Relaxed structures: R-3m RbLuSe2(0001) on P-3m1 MgCl2(0001)

6 cells of RbLuSe2(0001) on 8 of MgCl2(0001), with [1-100] along [11-20]; the film is strained by +1.5% and +1.5% in the plane and −1.0% along its normal. The learned potential PET-MAD placed the film on the substrate, for up to three pairs of terminations. DFT then relaxed up to 6 Å on each side of the interface, with the rest of the substrate held and the rest of the film rigid, and the same atoms of each slab alone.

The interface (64 Cl, 18 Lu, 32 Mg, 18 Rb and 36 Se atoms), relaxed in r2SCAN+rVV10:
168
Lattice="7.2295 0 0 0 12.5219 0 0 0 60.48" pbc="T T F"
Cl 1.804 1.04 7.264
Cl 5.419 1.04 7.264
Cl 3.611 4.17 7.264
Cl 7.226 4.17 7.264
Cl 1.804 7.301 7.264
Cl 5.419 7.301 7.264
Cl 3.611 10.431 7.264
Cl 7.226 10.431 7.264
Mg 1.801 3.126 8.643
Mg 5.416 3.126 8.643
Mg 3.608 6.256 8.643
Mg 7.223 6.256 8.643
Mg 1.801 9.387 8.643
Mg 5.416 9.387 8.643
Mg 3.608 12.517 8.643
Mg 7.223 12.517 8.643
Cl 3.61 2.082 10.007
Cl 7.225 2.082 10.007
Cl 1.802 5.213 10.007
Cl 5.417 5.213 10.007
Cl 3.61 8.343 10.007
Cl 7.225 8.343 10.007
Cl 1.802 11.474 10.007
Cl 5.417 11.474 10.007
Cl 1.807 1.044 13.101
Cl 5.422 1.044 13.101
Cl 0 4.174 13.101
Cl 3.615 4.174 13.101
Cl 1.807 7.304 13.101
Cl 5.422 7.304 13.101
Cl 0 10.435 13.101
Cl 3.615 10.435 13.101
Mg 0 0 14.467
Mg 3.615 0 14.467
Mg 1.807 3.13 14.467
Mg 5.422 3.13 14.467
Mg 0 6.261 14.467
Mg 3.615 6.261 14.467
Mg 1.807 9.391 14.467
Mg 5.422 9.391 14.467
Cl 0 2.087 15.833
Cl 3.615 2.087 15.833
Cl 1.807 5.218 15.833
Cl 5.422 5.218 15.833
Cl 0 8.348 15.833
Cl 3.615 8.348 15.833
Cl 1.807 11.478 15.833
Cl 5.422 11.478 15.833
Cl 1.807 1.044 18.945
Cl 5.422 1.044 18.945
Cl 0 4.174 18.945
Cl 3.615 4.174 18.945
Cl 1.807 7.304 18.945
Cl 5.422 7.304 18.945
Cl 0 10.435 18.945
Cl 3.615 10.435 18.945
Mg 0 0 20.311
Mg 3.615 0 20.311
Mg 1.807 3.13 20.311
Mg 5.422 3.13 20.311
Mg 0 6.261 20.311
Mg 3.615 6.261 20.311
Mg 1.807 9.391 20.311
Mg 5.422 9.391 20.311
Cl 0 2.087 21.677
Cl 3.615 2.087 21.677
Cl 1.807 5.218 21.677
Cl 5.422 5.218 21.677
Cl 0 8.348 21.677
Cl 3.615 8.348 21.677
Cl 1.807 11.478 21.677
Cl 5.422 11.478 21.677
Cl 1.832 0.992 24.709
Cl 5.435 1.024 24.722
Cl 0.012 4.151 24.717
Cl 3.643 4.165 24.724
Cl 1.835 7.267 24.754
Cl 5.446 7.298 24.768
Cl 0.016 10.38 24.753
Cl 3.647 10.398 24.757
Mg 1.833 3.082 26.042
Mg 5.43 3.119 26.108
Mg 0.014 6.224 26.107
Mg 3.656 6.239 26.138
Mg 1.84 9.351 26.11
Mg 0.004 12.484 26.074
Mg 3.656 12.498 26.109
Mg 5.438 9.371 26.175
Cl 0.017 2.056 27.43
Cl 3.619 2.064 27.463
Cl 1.833 5.148 27.452
Cl 5.457 5.185 27.495
Cl 0.043 8.31 27.517
Cl 3.62 8.319 27.522
Cl 1.829 11.472 27.457
Cl 5.455 11.467 27.497
Rb 1.355 1.995 30.534
Rb 1.241 6.214 30.562
Rb 1.243 10.311 30.558
Se 6.09 1.998 32.551
Se 2.509 4.1 32.583
Se 6.067 6.179 32.59
Se 2.505 8.261 32.611
Se 6.068 10.339 32.589
Se 2.509 12.419 32.587
Lu 3.724 1.999 34.067
Lu 0.049 4.083 34.072
Lu 3.712 6.172 34.09
Lu 0.044 8.259 34.097
Lu 3.713 10.346 34.091
Lu 0.048 12.435 34.073
Se 1.291 1.998 35.556
Se 4.891 4.077 35.581
Se 1.282 6.166 35.573
Se 4.886 8.259 35.596
Se 1.282 10.351 35.573
Se 4.891 12.441 35.582
Rb 6.098 1.998 37.979
Rb 2.483 4.085 37.979
Rb 6.098 6.172 37.979
Rb 2.483 8.259 37.979
Rb 6.098 10.346 37.979
Rb 2.483 12.433 37.979
Se 3.688 1.998 40.383
Se 0.073 4.085 40.383
Se 3.688 6.172 40.383
Se 0.073 8.259 40.383
Se 3.688 10.346 40.383
Se 0.073 12.433 40.383
Lu 1.279 1.998 41.886
Lu 4.894 4.085 41.886
Lu 1.279 6.172 41.886
Lu 4.894 8.259 41.886
Lu 1.279 10.346 41.886
Lu 4.894 12.433 41.886
Se 6.098 1.996 43.388
Se 2.483 4.083 43.388
Se 6.098 6.17 43.388
Se 2.483 8.257 43.388
Se 6.098 10.344 43.388
Se 2.483 12.431 43.388
Rb 3.688 1.998 45.791
Rb 0.073 4.085 45.791
Rb 3.688 6.172 45.791
Rb 0.073 8.259 45.791
Rb 3.688 10.346 45.791
Rb 0.073 12.433 45.791
Se 4.9 4.084 48.144
Se 4.9 8.258 48.144
Se 4.9 12.432 48.144
Se 1.268 1.997 48.155
Se 1.268 6.171 48.155
Se 1.268 10.345 48.155
Lu 6.073 1.994 49.674
Lu 2.503 4.084 49.663
Lu 6.073 6.168 49.674
Lu 2.503 8.258 49.663
Lu 6.073 10.341 49.674
Lu 2.503 12.431 49.663
Se 3.702 1.996 51.18
Se 0.06 4.082 51.183
Se 3.702 6.17 51.18
Se 0.06 8.256 51.183
Se 3.702 10.344 51.18
Se 0.06 12.43 51.183
Rb 1.295 1.994 53.285
Rb 1.295 6.168 53.285
Rb 1.295 10.341 53.285

The strained slab of R-3m RbLuSe2(0001) alone (18 Lu, 18 Rb and 36 Se atoms), relaxed in r2SCAN+rVV10:
72
Lattice="7.2295 0 0 0 12.5219 0 0 0 35.84" pbc="T T F"
Rb 1.273 1.995 6.574
Rb 1.276 6.168 6.574
Rb 1.275 10.341 6.574
Se 6.088 1.994 8.631
Se 2.505 4.08 8.632
Se 6.088 6.168 8.63
Se 2.505 8.254 8.632
Se 6.088 10.342 8.63
Se 2.505 12.429 8.631
Lu 3.721 1.993 10.126
Lu 0.056 4.081 10.134
Lu 3.721 6.167 10.126
Lu 0.056 8.255 10.134
Lu 3.721 10.341 10.126
Lu 0.056 12.428 10.134
Se 1.296 1.993 11.626
Se 4.894 4.08 11.628
Se 1.296 6.167 11.626
Se 4.894 8.254 11.628
Se 1.296 10.341 11.626
Se 4.893 12.428 11.628
Rb 6.108 1.991 14.017
Rb 2.493 4.078 14.017
Rb 6.108 6.165 14.017
Rb 2.493 8.252 14.017
Rb 6.108 10.338 14.017
Rb 2.493 12.425 14.017
Se 3.698 1.991 16.421
Se 0.083 4.078 16.421
Se 3.698 6.165 16.421
Se 0.083 8.252 16.421
Se 3.698 10.339 16.421
Se 0.083 12.426 16.421
Lu 1.289 1.991 17.924
Lu 4.904 4.078 17.924
Lu 1.289 6.165 17.924
Lu 4.904 8.252 17.924
Lu 1.289 10.339 17.924
Lu 4.904 12.426 17.924
Se 6.108 1.989 19.426
Se 2.493 4.076 19.426
Se 6.108 6.163 19.426
Se 2.493 8.25 19.426
Se 6.108 10.337 19.426
Se 2.493 12.424 19.426
Rb 3.698 1.991 21.829
Rb 0.084 4.078 21.829
Rb 3.698 6.165 21.829
Rb 0.084 8.252 21.829
Rb 3.698 10.338 21.829
Rb 0.084 12.425 21.829
Se 1.279 1.99 24.192
Se 4.91 4.077 24.182
Se 1.279 6.164 24.192
Se 4.91 8.251 24.182
Se 1.279 10.338 24.192
Se 4.91 12.425 24.182
Lu 6.083 1.986 25.712
Lu 2.514 4.077 25.701
Lu 6.083 6.16 25.712
Lu 2.514 8.25 25.701
Lu 6.083 10.334 25.712
Lu 2.514 12.424 25.701
Se 3.712 1.989 27.218
Se 0.07 4.075 27.221
Se 3.712 6.163 27.218
Se 0.07 8.249 27.221
Se 3.712 10.337 27.218
Se 0.07 12.423 27.221
Rb 1.305 1.986 29.323
Rb 1.305 6.16 29.323
Rb 1.305 10.334 29.323
